Relaxed structures from a DFT study of one Hf atom on free-standing pristine monolayer 1T-PtSe2

They can include metastable forms and reference structures, such as a clean host or a free molecule. Learned potentials proposed many of the starting structures, and made any amorphous part.

A slab (1 Hf, 16 Pt and 32 Se atoms), relaxed in r2SCAN+rVV10:
49
Lattice="14.737 0 0 -7.3685 12.7626 0 0 0 17" pbc="T T F"
Pt 4.017 10.83 6.734
Se 4.694 8.574 7.011
Se 2.402 12.544 7.011
Se 6.654 12.352 7.237
Se 4.624 2.672 7.344
Se 0.987 9.08 7.328
Se 0.923 2.664 7.414
Se 8.339 2.708 7.364
Se 12.037 2.698 7.392
Se 2.778 5.837 7.351
Se -0.874 5.872 7.382
Se 6.513 5.871 7.364
Se 10.184 5.882 7.394
Se -2.723 9.073 7.382
Se 8.353 9.079 7.392
Se -4.602 12.233 7.414
Se -0.926 12.254 7.351
Pt 2.826 7.976 8.625
Pt 0.95 11.226 8.625
Pt 2.798 1.617 8.708
Pt 6.479 1.627 8.669
Pt 10.158 1.656 8.671
Pt -2.712 4.821 8.72
Pt 0.96 4.805 8.713
Pt 4.646 4.801 8.669
Pt 8.339 4.817 8.714
Pt -4.551 8.006 8.721
Pt -0.862 8.013 8.683
Pt 6.511 7.973 8.671
Pt -2.729 11.195 8.713
Pt -0.881 1.629 8.756
Pt -6.4 11.189 8.756
Hf 4.968 11.378 8.982
Se 4.654 0.57 10.019
Se 8.321 0.565 9.98
Se 2.819 3.749 10.019
Se 6.483 3.745 10.011
Se 10.178 3.755 10.048
Se 4.648 6.927 9.98
Se 8.339 6.941 10.048
Se -2.7 6.952 10.04
Se 0.983 6.97 10.009
Se -0.843 10.132 10.009
Se 2.787 10.12 9.986
Se 0.974 0.565 10.078
Se -0.882 3.768 10.071
Se -4.548 10.118 10.071
Se 11.957 0.799 10.266
Se 6.669 9.959 10.266

A slab (1 Hf, 16 Pt and 32 Se atoms, net moment 2 μB), relaxed in r2SCAN+rVV10:
49
Lattice="14.737 0 0 -7.3685 12.7626 0 0 0 17" pbc="T T F"
Se 4.852 2.788 6.377
Se 11.723 2.788 6.377
Se 0.919 2.645 6.542
Se 8.288 2.651 6.54
Se -0.909 5.834 6.578
Se 2.747 5.834 6.578
Se 6.438 5.856 6.563
Se 10.137 5.856 6.563
Se -2.768 9.046 6.624
Se 0.919 9.03 6.589
Se 4.606 9.045 6.624
Se -0.941 12.213 6.604
Se 2.778 12.213 6.604
Se 8.287 9.152 6.704
Se -4.703 12.189 6.81
Se 6.541 12.189 6.81
Pt 2.872 1.624 7.805
Pt 13.703 1.624 7.806
Pt 6.467 1.599 7.882
Pt 10.108 1.599 7.882
Pt 0.919 4.782 7.917
Pt 4.642 4.792 7.865
Pt 8.288 4.791 7.863
Pt 11.933 4.792 7.865
Pt -4.6 7.967 7.938
Pt -0.919 7.963 7.919
Pt 2.757 7.963 7.919
Pt 6.438 7.967 7.938
Pt 0.919 11.153 7.923
Pt -2.762 11.149 7.982
Pt 4.6 11.148 7.981
Pt 8.287 11.106 8.265
Se 4.613 0.574 9.223
Se 11.962 0.573 9.223
Se 6.463 3.724 9.189
Se 10.113 3.724 9.189
Se -2.76 6.894 9.248
Se 0.919 6.896 9.242
Se 4.598 6.894 9.248
Se 8.288 6.89 9.246
Se 8.287 0.514 9.255
Se -0.922 3.735 9.308
Se 2.76 3.735 9.307
Se -0.903 10.081 9.258
Se 2.741 10.081 9.258
Hf 0.919 1.671 9.403
Se -4.505 9.994 9.388
Se 6.343 9.994 9.388
Se -6.449 12.326 10.623

A slab (1 Hf, 16 Pt and 32 Se atoms, net moment 2 μB), relaxed in r2SCAN+rVV10:
49
Lattice="14.737 0 0 -7.3685 12.7626 0 0 0 17" pbc="T T F"
Pt 13.194 1.239 6.733
Se 11.582 2.954 7.01
Se 6.506 11.747 7.01
Se 1.102 2.767 7.236
Se 8.254 2.665 7.35
Se 6.437 5.845 7.342
Se 2.799 12.254 7.326
Se 4.578 2.644 7.413
Se 2.736 5.838 7.413
Se -0.886 5.87 7.39
Se 10.152 5.88 7.362
Se 0.939 9.045 7.379
Se 4.59 9.011 7.35
Se 8.324 9.046 7.362
Se -2.74 9.056 7.391
Se -0.91 12.247 7.379
Se -4.573 12.255 7.39
Pt 10.13 1.636 8.623
Pt 4.638 11.149 8.624
Pt 6.452 1.607 8.712
Pt -2.765 4.827 8.669
Pt 4.611 4.792 8.707
Pt 8.291 4.8 8.668
Pt -4.586 7.99 8.711
Pt -0.9 7.995 8.717
Pt 2.773 7.979 8.712
Pt 6.459 7.975 8.668
Pt -6.414 11.148 8.67
Pt -2.739 11.18 8.717
Pt 0.95 11.186 8.681
Pt 2.78 1.6 8.756
Pt 0.932 4.803 8.756
Hf -0.584 1.79 8.977
Se 8.338 0.542 10.008
Se 11.969 0.533 9.983
Se 6.467 3.744 10.018
Se 10.134 3.737 9.978
Se -2.746 6.926 10.044
Se 4.631 6.923 10.018
Se 8.296 6.919 10.009
Se -4.586 10.116 10.045
Se -0.889 10.125 10.037
Se 2.794 10.145 10.008
Se 6.46 10.102 9.979
Se 4.631 0.53 10.069
Se 2.788 3.739 10.078
Se 0.93 6.941 10.07
Se 1.113 0.37 10.267
Se -0.966 3.971 10.265

A slab (1 Hf, 16 Pt and 32 Se atoms, net moment 2 μB), relaxed in r2SCAN+rVV10:
49
Lattice="14.737 0 0 -7.3685 12.7626 0 0 0 17" pbc="T T F"
Se 1.222 2.836 6.148
Se 6.506 12.168 6.324
Se 4.616 2.723 6.439
Se 6.458 5.834 6.416
Se 8.23 2.711 6.45
Se 10.167 5.844 6.515
Se -0.929 5.851 6.504
Se 2.791 5.935 6.477
Se -2.75 9.062 6.508
Se 0.925 9.064 6.504
Se 4.604 9.087 6.502
Se 8.288 9.13 6.532
Se -4.571 12.255 6.48
Se -0.936 12.254 6.481
Se 2.736 12.27 6.459
Se 12.015 2.568 6.643
Pt 4.629 11.254 7.73
Hf -0.341 1.607 7.763
Pt 2.792 1.634 7.784
Pt 6.42 1.634 7.795
Pt 10.022 1.612 7.77
Pt 0.957 4.81 7.779
Pt 4.621 4.849 7.796
Pt 8.289 4.811 7.804
Pt -4.602 8.001 7.822
Pt -0.916 7.986 7.828
Pt 2.771 8.035 7.845
Pt 6.457 8.031 7.809
Pt -6.423 11.245 7.842
Pt -2.755 11.188 7.829
Pt 0.916 11.197 7.807
Pt -2.74 4.769 7.865
Pt 12.181 0.862 8.935
Se 4.59 0.577 9.126
Se 8.262 0.566 9.119
Se 2.797 3.767 9.118
Se 6.441 3.764 9.12
Se -2.763 6.919 9.147
Se 0.93 6.897 9.13
Se 8.28 6.942 9.123
Se 4.63 6.958 9.138
Se 2.814 10.215 9.118
Se 6.411 10.221 9.148
Se 10.119 3.711 9.161
Se -0.863 3.798 9.247
Se -4.611 10.132 9.152
Se -0.91 10.122 9.155
Se 1.19 0.492 9.435
Se 5.326 12.517 10.852

A slab (1 Hf, 16 Pt and 32 Se atoms, net moment 2 μB), relaxed in r2SCAN+rVV10:
49
Lattice="14.737 0 0 -7.3685 12.7626 0 0 0 17" pbc="T T F"
Se 1.159 2.754 6.565
Se 4.666 2.636 6.83
Se 11.981 2.738 6.782
Se 2.756 5.795 6.825
Se 6.443 5.814 6.772
Se -0.889 5.887 6.813
Se 10.125 5.894 6.785
Se 4.596 9.035 6.826
Se 8.283 9.103 6.833
Se 6.36 12.061 6.79
Se 8.385 2.608 6.915
Se -2.727 9.08 6.853
Se 0.944 9.081 6.88
Se -4.58 12.216 6.854
Se -0.852 12.235 6.924
Se 2.863 12.274 7.056
Hf -0.556 1.505 8.034
Pt 0.925 4.738 8.129
Pt 4.629 4.768 8.147
Pt 8.309 4.802 8.139
Pt -2.753 4.884 8.131
Pt -4.604 8.021 8.139
Pt 6.466 7.956 8.123
Pt 2.806 1.588 8.151
Pt 6.515 1.593 8.23
Pt 2.758 7.929 8.156
Pt -0.898 7.999 8.178
Pt -6.448 11.186 8.208
Pt -2.734 11.179 8.205
Pt 10.246 1.697 8.28
Pt 4.584 11.046 8.345
Pt 0.968 11.184 8.272
Se 8.302 6.918 9.443
Se 4.62 0.561 9.51
Se 2.78 3.707 9.475
Se 6.481 3.75 9.496
Se 10.179 3.844 9.504
Se 0.915 6.835 9.475
Se 4.63 6.886 9.455
Se -2.775 6.972 9.473
Se 6.504 10.007 9.545
Se -4.613 10.127 9.498
Se 8.399 0.575 9.6
Se 2.743 9.984 9.566
Se -0.909 10.105 9.55
Se 1.122 0.482 9.726
Se -1.03 3.986 9.695
Pt 12.501 1.8 9.893
Se 4.392 12.437 10.435

A slab (1 Hf, 16 Pt and 32 Se atoms, net moment 2 μB), relaxed in r2SCAN+rVV10:
49
Lattice="14.737 0 0 -7.3685 12.7626 0 0 0 17" pbc="T T F"
Se 1.109 2.821 6.736
Se 6.402 11.984 6.732
Se 4.632 2.663 6.927
Se 2.783 5.84 6.949
Se 4.623 9.027 6.949
Se 8.3 9.014 6.926
Se -4.581 12.217 6.92
Se 8.339 2.65 6.988
Se 11.968 2.663 7.008
Se 6.481 5.83 6.958
Se 10.164 5.811 6.988
Se -0.907 5.854 7.018
Se -2.737 9.032 6.978
Se 0.928 9.036 6.986
Se -0.901 12.212 6.978
Se 2.766 12.217 7.017
Hf -0.593 1.403 8.022
Pt 2.781 1.593 8.243
Pt -6.436 11.153 8.242
Pt 6.452 1.587 8.285
Pt 0.955 4.809 8.327
Pt 4.63 4.775 8.277
Pt 8.319 4.769 8.314
Pt -4.595 7.976 8.284
Pt -0.909 7.981 8.328
Pt 2.783 7.965 8.282
Pt 6.469 7.96 8.277
Pt 4.603 11.126 8.326
Pt -2.758 11.164 8.289
Pt 0.923 11.155 8.327
Pt 10.132 1.556 8.372
Pt -2.729 4.806 8.373
Se 4.579 0.548 9.584
Se 8.256 0.528 9.645
Se 2.798 3.702 9.607
Se 6.459 3.709 9.615
Se -2.777 6.945 9.646
Se 0.958 6.912 9.634
Se 4.628 6.9 9.603
Se 8.307 6.91 9.615
Se -4.633 10.118 9.583
Se 2.784 10.074 9.633
Se 6.482 10.084 9.606
Se 10.168 3.701 9.67
Se -0.931 10.11 9.653
Se 1.1 0.428 9.762
Se 11.583 0.238 9.986
Se -0.862 4.209 9.987
Pt 13.194 1.956 10.268

A slab (1 Hf, 16 Pt and 32 Se atoms), relaxed in r2SCAN+rVV10:
49
Lattice="14.737 0 0 -7.3685 12.7626 0 0 0 17" pbc="T T F"
Se 4.613 2.654 6.442
Se 8.285 2.661 6.436
Se 11.954 2.674 6.448
Se 2.761 5.863 6.442
Se 6.453 5.855 6.398
Se 10.065 5.92 6.389
Se 4.603 9.039 6.436
Se 8.315 8.95 6.389
Se 6.448 12.209 6.448
Se 0.971 2.69 6.463
Se -0.905 5.841 6.477
Se -2.754 9.048 6.477
Se 0.922 9.053 6.472
Se -0.911 12.229 6.472
Se 2.78 12.243 6.487
Se -4.607 12.253 6.477
Pt -0.912 1.603 7.729
Pt 4.609 4.79 7.746
Pt 8.285 4.799 7.742
Pt 11.938 4.799 7.742
Pt 6.454 7.969 7.742
Pt 8.28 11.133 7.742
Pt 2.791 1.628 7.805
Pt 6.455 1.601 7.782
Pt 10.119 1.629 7.79
Pt 0.962 4.797 7.805
Pt -4.597 7.984 7.79
Pt -0.915 7.98 7.798
Pt 2.769 7.984 7.782
Pt 4.626 11.143 7.79
Pt -2.759 11.175 7.798
Pt 0.928 11.174 7.803
Se 4.624 0.542 9.124
Se 8.288 0.547 9.123
Se 2.787 3.738 9.14
Se 6.451 3.743 9.081
Se 10.118 3.759 9.084
Se -2.766 6.904 9.105
Se 0.937 6.927 9.124
Se 4.623 6.909 9.081
Se 8.278 6.909 9.081
Se -4.616 10.109 9.105
Se -0.918 10.108 9.128
Se 2.774 10.098 9.123
Se 6.471 10.077 9.084
Se 11.985 0.541 9.258
Se 0.935 0.568 9.264
Se -0.885 3.72 9.264
Hf -0.899 1.61 10.611

A slab (1 Hf, 16 Pt and 32 Se atoms, net moment 2 μB), relaxed in r2SCAN+rVV10:
49
Lattice="14.737 0 0 -7.3685 12.7626 0 0 0 17" pbc="T T F"
Se 11.697 2.918 6.659
Se 7.975 2.824 6.92
Se 2.779 12.192 6.993
Se 6.356 5.888 7.086
Se 10.128 5.899 7.068
Se 4.59 9.01 7.121
Se 6.591 12.081 7.09
Se 1.065 2.674 7.151
Se 4.524 2.671 7.195
Se 2.714 5.82 7.208
Se -0.859 5.856 7.166
Se 0.934 9.037 7.155
Se -2.72 9.065 7.166
Se 8.293 9.143 7.204
Se -0.911 12.24 7.151
Se -4.564 12.248 7.298
Pt 12.406 1.004 7.895
Pt 9.939 1.74 7.994
Pt 6.428 1.625 8.448
Pt 8.237 4.842 8.362
Pt 11.953 4.811 8.37
Pt 0.975 11.19 8.434
Pt 4.59 4.809 8.503
Pt -4.587 7.993 8.454
Pt -0.894 7.981 8.493
Pt 2.763 7.976 8.488
Pt 6.452 8.003 8.466
Pt 4.685 11.077 8.458
Pt -2.701 11.165 8.538
Pt 0.924 4.784 8.581
Pt 2.831 1.582 8.654
Pt -6.368 11.178 8.662
Hf -0.284 1.772 9.135
Se 8.419 0.631 9.615
Se 10.085 3.682 9.552
Se 6.467 3.762 9.761
Se -2.77 6.913 9.783
Se 0.933 6.928 9.843
Se 4.628 6.94 9.807
Se 8.306 6.927 9.768
Se -0.845 10.112 9.826
Se 2.8 10.134 9.775
Se 4.722 0.519 9.891
Se 2.802 3.755 9.935
Se -4.503 10.031 9.885
Se 6.472 10.082 9.873
Se -1.016 4.035 10.083
Se 12.44 0.195 10.261
Se 1.402 0.306 10.341

A slab (1 Hf, 16 Pt and 32 Se atoms, net moment 2 μB), relaxed in r2SCAN+rVV10:
49
Lattice="14.737 0 0 -7.3685 12.7626 0 0 0 17" pbc="T T F"
Se 5.964 12.459 6.658
Se -5.074 12.569 6.739
Se 8.383 8.73 6.917
Se 0.895 2.683 7.126
Se 11.871 2.733 7.115
Se 4.565 9.009 7.065
Se 2.644 12.246 7.109
Se 4.568 2.631 7.224
Se 8.212 2.652 7.175
Se -0.939 5.838 7.232
Se 2.74 5.825 7.193
Se 6.434 5.837 7.157
Se 10.137 5.852 7.217
Se 0.899 9.002 7.239
Se -2.718 9.082 7.448
Se -1.052 12.134 7.383
Hf 7.65 10.993 7.863
Pt 13.736 1.586 8.339
Pt 4.536 11.183 8.345
Pt 6.443 7.982 8.418
Pt 10.068 1.6 8.463
Pt 2.682 1.688 8.54
Pt 0.916 4.761 8.534
Pt 4.605 4.789 8.512
Pt 8.261 4.784 8.507
Pt 11.955 4.771 8.546
Pt 2.777 7.955 8.497
Pt 6.392 1.575 8.566
Pt -0.87 7.923 8.637
Pt -4.585 7.955 8.63
Pt 0.938 11.139 8.552
Pt -2.572 11.024 9.004
Pt -5.041 11.762 9.106
Se 11.931 0.516 9.703
Se 8.278 0.524 9.849
Se -0.926 3.621 9.796
Se 6.433 3.728 9.845
Se 10.088 3.7 9.834
Se 4.653 6.945 9.792
Se 8.226 6.909 9.834
Se 2.843 10.093 9.804
Se 6.302 10.092 9.849
Se 0.776 0.686 9.912
Se 2.778 3.754 9.879
Se -2.761 6.866 9.932
Se 1.011 6.876 9.914
Se 4.588 0.572 10.006
Se -0.609 9.941 10.08
Se -4.33 9.847 10.342

A slab (16 Pt and 32 Se atoms), relaxed in r2SCAN+rVV10:
48
Lattice="14.737 0 0 -7.3685 12.7626 0 0 0 17" pbc="T T F"
Se 4.638 8.826 6.985
Pt 4.627 11.182 7.047
Se 2.592 12.37 6.985
Se 6.668 12.36 6.993
Se 0.951 2.661 7.199
Se 4.634 2.678 7.228
Se 8.316 2.664 7.201
Se 12.003 2.661 7.208
Se -0.894 5.87 7.219
Se 2.806 5.872 7.197
Se 6.463 5.873 7.201
Se 10.162 5.869 7.221
Se -2.734 9.057 7.219
Se 0.964 9.067 7.202
Se 8.304 9.067 7.208
Se -4.59 12.259 7.199
Se -0.882 12.26 7.197
Pt -0.91 1.585 8.546
Pt 2.786 1.61 8.548
Pt 6.483 1.61 8.547
Pt 10.178 1.586 8.545
Pt -2.734 4.793 8.542
Pt 0.948 4.806 8.537
Pt 4.634 4.812 8.547
Pt 8.32 4.806 8.539
Pt -4.586 8.002 8.542
Pt -0.881 8.002 8.54
Pt 2.809 8.025 8.538
Pt 6.46 8.025 8.545
Pt -6.453 11.185 8.546
Pt -2.735 11.184 8.537
Pt 0.984 11.186 8.538
Se 0.934 0.541 9.872
Se 4.634 0.543 9.864
Se 8.335 0.54 9.87
Se -0.899 3.722 9.867
Se 2.785 3.745 9.864
Se 6.482 3.745 9.865
Se 10.169 3.72 9.869
Se -2.733 6.933 9.868
Se 0.967 6.952 9.865
Se 4.632 6.951 9.87
Se 8.305 6.95 9.869
Se -4.597 10.126 9.867
Se -0.867 10.128 9.865
Se 12.003 0.831 10.014
Se 2.551 9.983 10.008
Se 6.72 9.982 10.015
